Relaxed crystal structures

CrOCl2 (Immm), relaxed in r2SCAN+U+rVV10:
{"group": "Immm", "cell": {"a": 3.411, "b": 3.553, "c": 11.717}, "sites": [["Cr", "2a", 0, 0, 0], ["O", "2d", 0.5, 0, 0.5], ["Cl", "4j", 0.5, 0, 0.1394]]}

CrOF (P21/m), relaxed in r2SCAN+U+rVV10:
{"group": "P2_1/m", "cell": {"a": 5.278, "b": 2.993, "c": 4.314, "beta": 91.91}, "sites": [["Cr", "2e", 0.2697, 0.25, -0.0039], ["O", "2e", 0.5911, 0.25, 0.2136], ["F", "2e", 0.9176, 0.25, 0.7761]]}

Cr3O2Cl2 (C2/m), relaxed in r2SCAN+U+rVV10:
{"group": "C2/m", "cell": {"a": 6.799, "b": 3.062, "c": 10.528, "beta": 90.79}, "sites": [["Cr", "2a", 0, 0, 0], ["Cr", "4i", 0.787, 0, 0.2175], ["O", "4i", 0.3854, 0, 0.1066], ["Cl", "4i", 0.1383, 0, 0.3561]]}
